Relaxed structures from a DFT study of these cases:
- dicarbonyl(cyclopentadienyl)(ethyl)ruthenium adsorbed on amorphous Ta2O5 with 4.7 OH per nm²
- the reaction O-H* + RuCpEt(CO)2 → O-Ru(C5H5)(CO)2* + C2H6 (RuCpEt(CO)2 = dicarbonyl(cyclopentadienyl)(ethyl)ruthenium) on amorphous Ta2O5 with 4.7 OH per nm²
- the reaction O-H* + RuCpEt(CO)2 → O-RuEt(CO)2* + CpH (RuCpEt(CO)2 = dicarbonyl(cyclopentadienyl)(ethyl)ruthenium) on amorphous Ta2O5 with 4.7 OH per nm²
- the reaction RuCpEt(CO)2 → Ru(C5H5)Et(CO)* + CO (RuCpEt(CO)2 = dicarbonyl(cyclopentadienyl)(ethyl)ruthenium) on amorphous Ta2O5 with 4.7 OH per nm²

They can include metastable forms and reference structures, such as a clean host or a free molecule. Learned potentials proposed many of the starting structures, and made any amorphous part.

A slab (C9H22O68RuTa24), relaxed in r2SCAN+rVV10 with the first 49 atoms held:
124
Lattice="11.1278 0 0 -0.443 11.4116 0 0 0 35" pbc="T T F"
H 3.724 9.519 6
H 2.882 7.387 6.176
O 2.842 9.295 6.318
O 2.924 6.495 6.567
H 0.595 9.244 6.573
H 1.854 0.684 7.546
O 0.745 9.534 7.479
H 6.773 5.905 7.679
O 9.882 7.999 7.74
O 7.698 6.181 7.752
O 4.599 10.292 7.785
O 2.536 0.328 8.125
O 4.84 5.154 8.054
Ta 2.679 9.712 8.248
Ta 3.183 6.081 8.387
O 7.596 0.341 8.471
O 9.711 10.951 8.577
H 5.228 4.592 8.747
O 1.61 5.16 8.701
O 10.525 2.332 8.774
O 10.202 5.142 8.752
Ta 9.133 6.652 8.841
O 3.209 7.957 8.753
Ta 5.841 0.005 9.033
O 1.934 2.64 8.963
Ta 10.502 9.309 9.037
O 4.866 1.625 9.154
Ta 9.224 1.087 9.33
Ta 0.372 3.85 9.551
O 7.918 2.576 9.663
O 1.227 9.526 9.707
Ta 3.028 1.444 9.814
O 8.508 8.423 9.819
O 3.427 10.754 9.916
O -0.254 7.551 10.128
O 3.652 5.792 10.381
O 8.093 5.994 10.474
O 5.946 4.169 10.618
O 5.814 10.594 10.649
Ta 7.89 4.029 10.814
O 9.86 3.814 10.904
O 9.649 0.663 11.041
O 5.704 8.032 10.97
O 10.435 9.963 11.014
O 1.763 1.004 11.234
O 3.557 2.826 11.165
O 1.224 3.877 11.188
Ta 7.494 7.897 11.373
O 2.809 8.551 11.393
Ta 4.324 4.612 11.552
Ta 0.816 8.408 11.552
Ta 4.373 9.529 11.609
Ta -0.198 11.397 12.211
O 1.244 6.735 12.393
O 7.724 9.403 12.465
O 3.78 11.233 12.512
O -0.056 2.023 12.563
O 8.001 3.51 12.586
Ta 1.94 2.722 12.712
O 0.997 9.975 12.718
O 10.243 8.091 12.755
O 2.913 4.619 12.94
O 5.376 5.513 12.889
Ta 10.035 3.589 12.975
O 9.95 5.435 12.991
O 7.706 6.834 13.008
O 4.844 9.036 13.349
O 1.641 0.875 13.726
O 3.545 2.334 13.722
O 9.716 11.099 13.699
O 0.772 3.924 13.814
Ta 1.736 5.832 14.04
Ta 3.49 0.405 14.086
Ta 9.663 6.999 14.102
Ta 8.216 10.139 14.169
O 6.704 11.274 14.238
Ta 6.481 5.968 14.329
O 2.952 7.277 14.268
O 9.398 3.183 14.753
O 0.162 6.598 14.96
O 8.68 8.477 14.977
O 2.895 10.101 14.979
Ta 4.003 8.565 15.125
O 8.328 5.686 15.161
O 5.626 7.264 15.235
O 6.257 4.329 15.308
O 4.841 0.834 15.456
H 10.469 1.198 15.743
O 2.491 5.106 15.694
H 3.103 4.367 15.752
Ta 8.008 3.785 15.876
Ta 6.535 0.326 16.049
O 7.371 2.04 16.202
O 5.363 9.769 16.212
H 0.453 10.471 16.201
O 8.048 10.786 16.152
C 0.245 1.188 16.328
C 1.075 0.063 16.558
O 3.433 7.926 16.843
C 0.859 2.324 16.946
H 0.489 3.338 16.925
H 8.404 10.319 16.915
H 3.103 7.025 16.956
H 5.547 9.393 17.082
C 2.193 0.479 17.336
C 2.047 1.886 17.576
O 8.544 4.208 17.624
H 2.569 11.267 17.66
O 6.465 0.143 17.966
H 9.877 9.815 17.991
H 2.733 2.502 18.137
H 1.165 9.189 18.278
H 8.553 3.593 18.37
H 7.025 0.638 18.574
Ru 0.298 0.776 18.567
C 10.416 10.128 18.893
C 9.752 1.341 19.023
C 0.469 9.198 19.119
O 8.687 1.758 19.259
H 0.121 8.168 19.259
H 9.716 10.065 19.726
H 1.036 9.474 20.01
C 0.848 0.807 20.345
O 1.201 0.837 21.438

A slab (C9H22O68RuTa24), relaxed in r2SCAN+rVV10 with the first 49 atoms held:
124
Lattice="11.1278 0 0 -0.443 11.4116 0 0 0 35" pbc="T T F"
H 3.724 9.519 6
H 2.882 7.387 6.176
O 2.842 9.295 6.318
O 2.924 6.495 6.567
H 0.595 9.244 6.573
H 1.854 0.684 7.546
O 0.745 9.534 7.479
H 6.773 5.905 7.679
O 9.882 7.999 7.74
O 7.698 6.181 7.752
O 4.599 10.292 7.785
O 2.536 0.328 8.125
O 4.84 5.154 8.054
Ta 2.679 9.712 8.248
Ta 3.183 6.081 8.387
O 7.596 0.341 8.471
O 9.711 10.951 8.577
H 5.228 4.592 8.747
O 1.61 5.16 8.701
O 10.525 2.332 8.774
O 10.202 5.142 8.752
Ta 9.133 6.652 8.841
O 3.209 7.957 8.753
Ta 5.841 0.005 9.033
O 1.934 2.64 8.963
Ta 10.502 9.309 9.037
O 4.866 1.625 9.154
Ta 9.224 1.087 9.33
Ta 0.372 3.85 9.551
O 7.918 2.576 9.663
O 1.227 9.526 9.707
Ta 3.028 1.444 9.814
O 8.508 8.423 9.819
O 3.427 10.754 9.916
O -0.254 7.551 10.128
O 3.652 5.792 10.381
O 8.093 5.994 10.474
O 5.946 4.169 10.618
O 5.814 10.594 10.649
Ta 7.89 4.029 10.814
O 9.86 3.814 10.904
O 9.649 0.663 11.041
O 5.704 8.032 10.97
O 10.435 9.963 11.014
O 1.763 1.004 11.234
O 3.557 2.826 11.165
O 1.224 3.877 11.188
Ta 7.494 7.897 11.373
O 2.809 8.551 11.393
Ta 0.81 8.427 11.543
Ta 4.328 4.613 11.553
Ta 4.379 9.513 11.611
Ta -0.211 11.402 12.219
O 1.209 6.755 12.388
O 7.7 9.407 12.462
O 3.774 11.21 12.508
O -0.035 2.027 12.566
O 8.014 3.509 12.586
Ta 1.957 2.717 12.716
O 10.195 8.097 12.703
O 0.981 9.977 12.737
O 2.917 4.598 12.944
O 5.374 5.508 12.895
Ta 10.048 3.596 12.966
O 9.963 5.432 13.001
O 7.691 6.823 13.003
O 4.825 8.999 13.34
O 3.577 2.292 13.68
O 9.682 11.122 13.686
O 1.636 0.871 13.782
O 0.796 3.92 13.845
Ta 1.75 5.849 14.005
Ta 3.494 0.383 14.081
Ta 9.653 7.028 14.082
O 3.072 7.16 14.181
Ta 8.178 10.162 14.161
O 6.674 11.286 14.24
Ta 6.485 5.958 14.334
O 9.41 3.168 14.743
O 0.157 6.689 14.913
O 8.658 8.49 14.961
O 2.893 10.067 14.992
Ta 3.994 8.531 15.14
O 8.337 5.689 15.169
O 6.299 4.293 15.276
O 5.653 7.247 15.279
O 4.825 0.791 15.472
O 2.35 5.295 15.8
H 0.632 10.333 15.758
Ta 8.036 3.769 15.868
H 0.264 1.459 16.044
Ta 6.528 0.344 16.087
O 5.382 9.699 16.146
O 7.388 2.033 16.245
O 7.949 10.727 16.162
H 1.926 4.604 16.317
H 6.016 9.128 16.596
C 0.061 10.73 16.583
C 0.065 0.656 16.739
H 2.944 6.86 16.712
O 3.283 7.778 16.729
H 2.778 1.852 16.913
H 8.455 10.405 16.918
O 8.661 4.197 17.599
C 10.708 9.976 17.705
H 0.94 3.32 17.797
H 8.845 5.071 17.949
H -0.245 8.925 17.874
O 6.354 0.167 17.973
C 10.464 0.759 17.953
C 2.597 1.913 17.991
H 2.518 4.071 18.133
H 9.974 1.641 18.335
C 1.88 3.204 18.347
H 5.343 10.952 18.438
Ru 1.465 0.153 18.508
H 3.577 1.884 18.469
C 9.988 10.863 18.549
C 2.616 10.654 18.673
O 3.611 10.089 18.839
H 1.629 3.259 19.409
H 9.505 10.608 19.48
C 1.637 0.675 20.27
O 1.721 0.99 21.373

A slab (C9H22O68RuTa24), relaxed in r2SCAN+rVV10 with the first 49 atoms held:
124
Lattice="11.1278 0 0 -0.443 11.4116 0 0 0 35" pbc="T T F"
H 3.724 9.519 6
H 2.882 7.387 6.176
O 2.842 9.295 6.318
O 2.924 6.495 6.567
H 0.595 9.244 6.573
H 1.854 0.684 7.546
O 0.745 9.534 7.479
H 6.773 5.905 7.679
O 9.882 7.999 7.74
O 7.698 6.181 7.752
O 4.599 10.292 7.785
O 2.536 0.328 8.125
O 4.84 5.154 8.054
Ta 2.679 9.712 8.248
Ta 3.183 6.081 8.387
O 7.596 0.341 8.471
O 9.711 10.951 8.577
H 5.228 4.592 8.747
O 1.61 5.16 8.701
O 10.525 2.332 8.774
O 10.202 5.142 8.752
Ta 9.133 6.652 8.841
O 3.209 7.957 8.753
Ta 5.841 0.005 9.033
O 1.934 2.64 8.963
Ta 10.502 9.309 9.037
O 4.866 1.625 9.154
Ta 9.224 1.087 9.33
Ta 0.372 3.85 9.551
O 7.918 2.576 9.663
O 1.227 9.526 9.707
Ta 3.028 1.444 9.814
O 8.508 8.423 9.819
O 3.427 10.754 9.916
O -0.254 7.551 10.128
O 3.652 5.792 10.381
O 8.093 5.994 10.474
O 5.946 4.169 10.618
O 5.814 10.594 10.649
Ta 7.89 4.029 10.814
O 9.86 3.814 10.904
O 9.649 0.663 11.041
O 5.704 8.032 10.97
O 10.435 9.963 11.014
O 1.763 1.004 11.234
O 3.557 2.826 11.165
O 1.224 3.877 11.188
Ta 7.494 7.897 11.373
O 2.809 8.551 11.393
Ta 0.809 8.424 11.545
Ta 4.328 4.612 11.552
Ta 4.376 9.52 11.612
Ta -0.211 11.402 12.218
O 1.216 6.753 12.391
O 7.704 9.399 12.47
O 3.771 11.21 12.506
O -0.041 2.026 12.56
O 8.009 3.509 12.586
Ta 1.952 2.717 12.715
O 10.207 8.092 12.714
O 0.983 9.98 12.732
O 2.917 4.603 12.944
O 5.373 5.52 12.885
Ta 10.044 3.588 12.971
O 9.966 5.426 12.991
O 7.703 6.819 12.999
O 4.839 9.02 13.353
O 3.564 2.291 13.672
O 9.68 11.116 13.685
O 1.621 0.873 13.78
O 0.791 3.918 13.848
Ta 1.754 5.846 14.01
Ta 3.477 0.374 14.081
Ta 9.66 7.009 14.081
O 3.047 7.191 14.202
Ta 8.196 10.137 14.176
O 6.638 11.222 14.245
Ta 6.489 5.963 14.323
O 9.394 3.148 14.74
O 0.157 6.66 14.921
O 8.681 8.477 14.967
O 2.875 10.057 14.967
Ta 4.014 8.536 15.137
O 8.334 5.67 15.162
O 5.667 7.272 15.242
O 6.275 4.295 15.259
O 4.802 0.807 15.457
Ta 8.001 3.743 15.849
O 2.387 5.286 15.79
H 0.596 10.354 15.764
H 0.28 1.498 16.036
Ta 6.501 0.299 16.055
O 7.974 10.747 16.141
O 7.338 2.014 16.224
H 2.009 4.564 16.301
O 5.281 9.759 16.291
C 0.04 10.768 16.592
C 0.074 0.704 16.74
H 3.009 6.86 16.734
O 3.344 7.778 16.743
H 2.792 1.877 16.889
H 8.414 10.36 16.906
H 5.253 9.527 17.23
O 8.587 4.162 17.6
C 10.684 10.035 17.725
H 1.014 3.365 17.866
H 8.8 5.043 17.918
H -0.291 8.981 17.903
O 6.459 0.137 17.985
C 10.488 0.832 17.961
C 2.647 1.921 17.973
H 2.618 4.083 18.139
H 10.03 1.734 18.34
H 3.64 1.857 18.418
C 1.975 3.224 18.373
Ru 1.482 0.188 18.498
H 6.894 0.767 18.564
C 2.608 10.624 18.622
C 9.992 10.943 18.569
O 3.563 9.996 18.754
H 1.772 3.273 19.444
H 9.517 10.702 19.509
C 1.705 0.689 20.258
O 1.824 0.996 21.362

A slab (C9H22O68RuTa24), relaxed in r2SCAN+rVV10 with the first 49 atoms held:
124
Lattice="11.1278 0 0 -0.443 11.4116 0 0 0 35" pbc="T T F"
H 3.724 9.519 6
H 2.882 7.387 6.176
O 2.842 9.295 6.318
O 2.924 6.495 6.567
H 0.595 9.244 6.573
H 1.854 0.684 7.546
O 0.745 9.534 7.479
H 6.773 5.905 7.679
O 9.882 7.999 7.74
O 7.698 6.181 7.752
O 4.599 10.292 7.785
O 2.536 0.328 8.125
O 4.84 5.154 8.054
Ta 2.679 9.712 8.248
Ta 3.183 6.081 8.387
O 7.596 0.341 8.471
O 9.711 10.951 8.577
H 5.228 4.592 8.747
O 1.61 5.16 8.701
O 10.525 2.332 8.774
O 10.202 5.142 8.752
Ta 9.133 6.652 8.841
O 3.209 7.957 8.753
Ta 5.841 0.005 9.033
O 1.934 2.64 8.963
Ta 10.502 9.309 9.037
O 4.866 1.625 9.154
Ta 9.224 1.087 9.33
Ta 0.372 3.85 9.551
O 7.918 2.576 9.663
O 1.227 9.526 9.707
Ta 3.028 1.444 9.814
O 8.508 8.423 9.819
O 3.427 10.754 9.916
O -0.254 7.551 10.128
O 3.652 5.792 10.381
O 8.093 5.994 10.474
O 5.946 4.169 10.618
O 5.814 10.594 10.649
Ta 7.89 4.029 10.814
O 9.86 3.814 10.904
O 9.649 0.663 11.041
O 5.704 8.032 10.97
O 10.435 9.963 11.014
O 1.763 1.004 11.234
O 3.557 2.826 11.165
O 1.224 3.877 11.188
Ta 7.494 7.897 11.373
O 2.809 8.551 11.393
Ta 4.323 4.616 11.556
Ta 0.806 8.415 11.559
Ta 4.371 9.526 11.604
Ta -0.205 11.402 12.211
O 1.242 6.789 12.463
O 7.698 9.413 12.46
O 3.751 11.198 12.524
O -0.046 2.029 12.56
O 8.005 3.506 12.588
Ta 1.959 2.706 12.709
O 10.188 8.091 12.712
O 0.989 9.976 12.724
O 5.366 5.527 12.885
Ta 10.028 3.583 12.975
O 2.918 4.591 12.955
O 9.969 5.423 12.994
O 7.688 6.822 12.997
O 4.86 9.033 13.348
O 1.621 0.866 13.743
O 3.568 2.276 13.683
O 9.714 11.097 13.697
O 0.788 3.91 13.839
Ta 3.457 0.364 14.1
Ta 1.7 5.774 14.061
Ta 9.64 7.011 14.086
Ta 8.205 10.147 14.15
O 6.751 11.343 14.237
Ta 6.478 5.957 14.33
O 3.043 7.153 14.257
O 9.404 3.176 14.755
O 0.128 6.656 14.935
O 8.654 8.478 14.968
O 2.892 10.035 14.966
O 8.319 5.674 15.143
Ta 4.003 8.5 15.079
O 6.254 4.304 15.276
O 5.661 7.258 15.274
O 4.825 0.771 15.47
O 2.293 5.236 15.808
H 10.251 0.995 15.95
Ta 7.996 3.768 15.865
Ta 6.525 0.306 16.056
O 5.397 9.727 16.15
O 7.373 2.022 16.194
O 8.023 10.732 16.166
C 0.122 1.081 16.344
H 0.478 3.297 16.313
H 2.679 5.87 16.431
C 0.827 2.306 16.549
C 0.961 0.007 16.727
H 5.948 9.167 16.707
H 0.296 10.365 16.656
O 3.388 7.87 16.817
H 8.373 10.221 16.9
C 2.118 1.982 17.047
C 2.204 0.571 17.172
H 2.89 2.692 17.297
H 3.06 0.019 17.53
O 8.482 4.234 17.615
H 3.464 8.286 17.677
O 6.476 0.169 17.974
H 1.326 4.465 18.324
H 8.505 3.627 18.367
H 7.062 0.64 18.577
Ru 0.513 1.3 18.562
C 9.922 1.648 19.051
H 10.94 4.442 19.211
O 8.799 1.863 19.291
C 0.888 4.28 19.306
C 1.213 2.897 19.84
H 2.293 2.748 19.915
C 0.748 0.157 20.011
H 1.271 5.051 19.986
H 0.803 2.769 20.842
O 0.453 10.845 20.892

A slab (C9H22O68RuTa24), relaxed in r2SCAN+rVV10 with the first 49 atoms held:
124
Lattice="11.1278 0 0 -0.443 11.4116 0 0 0 35" pbc="T T F"
H 3.724 9.519 6
H 2.882 7.387 6.176
O 2.842 9.295 6.318
O 2.924 6.495 6.567
H 0.595 9.244 6.573
H 1.854 0.684 7.546
O 0.745 9.534 7.479
H 6.773 5.905 7.679
O 9.882 7.999 7.74
O 7.698 6.181 7.752
O 4.599 10.292 7.785
O 2.536 0.328 8.125
O 4.84 5.154 8.054
Ta 2.679 9.712 8.248
Ta 3.183 6.081 8.387
O 7.596 0.341 8.471
O 9.711 10.951 8.577
H 5.228 4.592 8.747
O 1.61 5.16 8.701
O 10.525 2.332 8.774
O 10.202 5.142 8.752
Ta 9.133 6.652 8.841
O 3.209 7.957 8.753
Ta 5.841 0.005 9.033
O 1.934 2.64 8.963
Ta 10.502 9.309 9.037
O 4.866 1.625 9.154
Ta 9.224 1.087 9.33
Ta 0.372 3.85 9.551
O 7.918 2.576 9.663
O 1.227 9.526 9.707
Ta 3.028 1.444 9.814
O 8.508 8.423 9.819
O 3.427 10.754 9.916
O -0.254 7.551 10.128
O 3.652 5.792 10.381
O 8.093 5.994 10.474
O 5.946 4.169 10.618
O 5.814 10.594 10.649
Ta 7.89 4.029 10.814
O 9.86 3.814 10.904
O 9.649 0.663 11.041
O 5.704 8.032 10.97
O 10.435 9.963 11.014
O 1.763 1.004 11.234
O 3.557 2.826 11.165
O 1.224 3.877 11.188
Ta 7.494 7.897 11.373
O 2.809 8.551 11.393
Ta 0.81 8.422 11.546
Ta 4.328 4.614 11.553
Ta 4.367 9.531 11.625
Ta -0.2 11.402 12.213
O 1.226 6.749 12.398
O -0.049 2.031 12.545
O 7.704 9.406 12.47
O 8.009 3.51 12.586
O 3.732 11.18 12.584
Ta 1.952 2.705 12.71
O 10.208 8.094 12.716
O 0.989 9.968 12.725
O 2.921 4.593 12.944
O 5.374 5.513 12.892
Ta 10.04 3.585 12.971
O 9.971 5.426 12.982
O 7.701 6.816 12.997
O 4.842 8.996 13.354
O 1.608 0.859 13.714
O 3.553 2.281 13.713
O 9.728 11.098 13.705
O 0.795 3.911 13.843
Ta 1.741 5.824 14.011
Ta 9.659 7.003 14.077
Ta 3.439 0.384 14.155
O 3.035 7.178 14.225
Ta 8.227 10.14 14.161
Ta 6.498 5.947 14.326
O 6.765 11.33 14.26
O 9.399 3.159 14.743
O 0.154 6.641 14.924
O 8.663 8.462 14.961
O 2.902 10.042 15.038
Ta 4.014 8.516 15.13
O 8.342 5.673 15.159
O 6.296 4.277 15.261
O 5.677 7.244 15.267
O 4.877 0.764 15.477
O 2.408 5.244 15.784
Ta 8.022 3.745 15.871
Ta 6.564 0.301 16.077
H 2.155 4.403 16.173
O 5.386 9.711 16.192
O 8.038 10.703 16.173
O 2.262 1.127 16.317
O 7.391 2.016 16.285
H -0.353 9.861 16.401
H 3.094 6.822 16.736
O 3.4 7.749 16.783
H 0.989 8.805 16.812
H 5.935 9.159 16.762
H 8.408 10.198 16.902
C 1.885 0.437 17.175
H 9.891 7.664 17.187
C 0.134 9.339 17.227
O 8.586 4.253 17.605
H 8.915 5.131 17.819
C 10.297 8.384 17.909
O 6.516 0.088 18.006
H 9.445 8.897 18.37
H 3.87 9.919 18.359
H 7.184 0.502 18.56
Ru 0.998 10.779 18.588
C 10.871 0.09 18.719
H 10.78 7.811 18.704
O 9.8 0.515 18.806
H 2.1 8.042 19.012
C 3.095 10.015 19.102
C 2.162 9.015 19.471
H 3.829 0.689 19.856
C 2.837 11.173 19.904
C 1.31 9.544 20.478
C 1.738 10.886 20.747
H 0.507 9.023 20.975
H 1.739 0.146 21.466

A slab (C9H22O68RuTa24), relaxed in r2SCAN+rVV10 with the first 49 atoms held:
124
Lattice="11.1278 0 0 -0.443 11.4116 0 0 0 35" pbc="T T F"
H 3.724 9.519 6
H 2.882 7.387 6.176
O 2.842 9.295 6.318
O 2.924 6.495 6.567
H 0.595 9.244 6.573
H 1.854 0.684 7.546
O 0.745 9.534 7.479
H 6.773 5.905 7.679
O 9.882 7.999 7.74
O 7.698 6.181 7.752
O 4.599 10.292 7.785
O 2.536 0.328 8.125
O 4.84 5.154 8.054
Ta 2.679 9.712 8.248
Ta 3.183 6.081 8.387
O 7.596 0.341 8.471
O 9.711 10.951 8.577
H 5.228 4.592 8.747
O 1.61 5.16 8.701
O 10.525 2.332 8.774
O 10.202 5.142 8.752
Ta 9.133 6.652 8.841
O 3.209 7.957 8.753
Ta 5.841 0.005 9.033
O 1.934 2.64 8.963
Ta 10.502 9.309 9.037
O 4.866 1.625 9.154
Ta 9.224 1.087 9.33
Ta 0.372 3.85 9.551
O 7.918 2.576 9.663
O 1.227 9.526 9.707
Ta 3.028 1.444 9.814
O 8.508 8.423 9.819
O 3.427 10.754 9.916
O -0.254 7.551 10.128
O 3.652 5.792 10.381
O 8.093 5.994 10.474
O 5.946 4.169 10.618
O 5.814 10.594 10.649
Ta 7.89 4.029 10.814
O 9.86 3.814 10.904
O 9.649 0.663 11.041
O 5.704 8.032 10.97
O 10.435 9.963 11.014
O 1.763 1.004 11.234
O 3.557 2.826 11.165
O 1.224 3.877 11.188
Ta 7.494 7.897 11.373
O 2.809 8.551 11.393
Ta 0.81 8.428 11.544
Ta 4.328 4.613 11.553
Ta 4.379 9.511 11.606
Ta -0.212 11.404 12.219
O 1.214 6.76 12.402
O 7.704 9.41 12.456
O 3.767 11.205 12.501
O -0.039 2.031 12.562
O 8.012 3.508 12.587
Ta 1.953 2.718 12.714
O 10.198 8.1 12.708
O 0.989 9.982 12.729
O 5.368 5.522 12.89
Ta 10.042 3.595 12.976
O 2.921 4.594 12.951
O 9.958 5.433 12.997
O 7.689 6.823 12.998
O 4.824 9.002 13.34
O 3.573 2.278 13.672
O 9.692 11.116 13.692
O 1.623 0.871 13.781
O 0.794 3.925 13.841
Ta 1.747 5.842 14.013
Ta 3.474 0.369 14.069
Ta 9.647 7.026 14.079
O 3.076 7.148 14.2
Ta 8.182 10.162 14.158
O 6.667 11.281 14.22
Ta 6.477 5.967 14.332
O 9.414 3.183 14.757
O 0.151 6.685 14.913
O 8.634 8.484 14.949
O 2.878 10.059 14.994
Ta 3.997 8.532 15.135
O 8.329 5.689 15.158
O 6.277 4.306 15.272
O 5.655 7.26 15.28
O 4.804 0.779 15.466
O 2.323 5.289 15.822
Ta 8.02 3.788 15.862
Ta 6.518 0.347 16.053
H 0.665 8.921 16.136
O 7.355 2.047 16.19
O 5.379 9.708 16.154
O 7.96 10.753 16.151
H 1.846 4.632 16.334
H 1.096 0.177 16.36
H 6.019 9.135 16.594
O 3.3 7.8 16.742
H 2.964 6.883 16.763
C 0.098 9.494 16.854
H 8.429 10.384 16.911
C 0.091 10.905 16.977
O 8.559 4.21 17.62
H 3.075 10.671 17.589
C 10.333 8.968 17.843
H 2.344 1.5 17.869
O 6.37 0.205 17.959
H 10.112 7.923 17.999
C 10.361 11.267 18.045
H 4.039 1.616 18.33
H 10.576 0.859 18.369
H 8.314 3.764 18.434
H 5.298 11.047 18.414
C 3.085 1.141 18.588
C 9.794 10.056 18.578
C 2.764 11.038 18.569
Ru 0.915 10.01 18.949
H 3.507 10.713 19.305
C 1.92 8.534 19.441
H 9.095 9.991 19.398
H 2.788 1.512 19.571
O 2.517 7.608 19.77
C 1.017 10.643 20.677
O 1.059 11.047 21.755

A slab (C7H16O68RuTa24), relaxed in r2SCAN+rVV10 with the first 49 atoms held:
116
Lattice="11.1278 0 0 -0.443 11.4116 0 0 0 35" pbc="T T F"
H 3.724 9.519 6
H 2.882 7.387 6.176
O 2.842 9.295 6.318
O 2.924 6.495 6.567
H 0.595 9.244 6.573
H 1.854 0.684 7.546
O 0.745 9.534 7.479
H 6.773 5.905 7.679
O 9.882 7.999 7.74
O 7.698 6.181 7.752
O 4.599 10.291 7.785
O 2.536 0.328 8.125
O 4.84 5.154 8.054
Ta 2.679 9.712 8.248
Ta 3.183 6.081 8.387
O 7.596 0.341 8.471
O 9.711 10.951 8.577
H 5.228 4.593 8.747
O 1.61 5.16 8.701
O 10.525 2.332 8.774
O 10.202 5.142 8.752
Ta 9.133 6.652 8.841
O 3.209 7.957 8.753
Ta 5.841 0.005 9.033
O 1.934 2.64 8.963
Ta 10.502 9.309 9.037
O 4.866 1.625 9.154
Ta 9.224 1.087 9.33
Ta 0.371 3.85 9.551
O 7.918 2.576 9.663
O 1.227 9.525 9.707
Ta 3.028 1.444 9.814
O 8.508 8.423 9.819
O 3.427 10.754 9.916
O -0.254 7.551 10.129
O 3.652 5.793 10.381
O 8.093 5.995 10.474
O 5.946 4.169 10.618
O 5.814 10.594 10.649
Ta 7.89 4.029 10.814
O 9.86 3.814 10.904
O 9.649 0.663 11.041
O 5.704 8.032 10.97
O 10.435 9.963 11.014
O 1.763 1.004 11.234
O 3.557 2.826 11.165
O 1.224 3.877 11.188
Ta 7.494 7.897 11.373
O 2.809 8.551 11.393
Ta 0.81 8.43 11.541
Ta 4.326 4.612 11.552
Ta 4.385 9.504 11.61
Ta -0.212 11.406 12.212
O 1.215 6.763 12.402
O 7.704 9.39 12.461
O 3.79 11.204 12.507
O -0.03 2.029 12.565
O 8.015 3.507 12.588
Ta 1.96 2.718 12.717
O 10.198 8.092 12.701
O 0.971 9.973 12.747
O 5.364 5.514 12.893
Ta 10.045 3.588 12.972
O 2.916 4.602 12.951
O 9.972 5.425 13.001
O 7.688 6.803 12.999
O 4.807 8.974 13.343
O 3.588 2.295 13.675
O 9.68 11.137 13.671
O 1.652 0.873 13.78
O 0.799 3.917 13.851
Ta 1.736 5.846 14.012
Ta 3.523 0.389 14.08
Ta 9.633 7.024 14.068
O 3.064 7.144 14.224
Ta 8.173 10.183 14.185
O 6.598 11.228 14.167
Ta 6.476 5.949 14.333
O 9.418 3.158 14.753
O 0.139 6.701 14.914
O 8.634 8.481 14.943
O 2.904 10.07 15.004
Ta 3.999 8.532 15.148
H 0.032 9.919 15.127
O 8.332 5.675 15.164
O 6.284 4.285 15.268
O 5.643 7.229 15.289
O 4.856 0.777 15.458
O 2.295 5.297 15.838
Ta 8.031 3.779 15.86
Ta 6.594 0.316 16.03
H 0.722 0.968 16.137
O 5.436 9.662 16.141
O 8.028 10.817 16.084
O 7.388 2.03 16.223
C 0.115 10.152 16.178
H 1.792 4.635 16.318
H 6.112 9.061 16.482
C 0.685 0.057 16.715
H 2.941 6.894 16.745
O 3.28 7.811 16.762
H 0.055 8.148 17.115
C 0.12 9.219 17.229
O 8.571 4.199 17.619
Ru 9.467 10.639 17.611
O 6.38 0.124 17.941
C 0.363 11.331 18.133
H 8.557 3.567 18.346
H 5.495 10.788 18.35
C 9.205 0.683 18.525
C 8.342 9.448 18.522
C 0.257 9.947 18.459
H 0.945 0.723 18.84
O 8.926 1.608 19.149
O 7.689 8.712 19.109
H 0.332 9.52 19.446
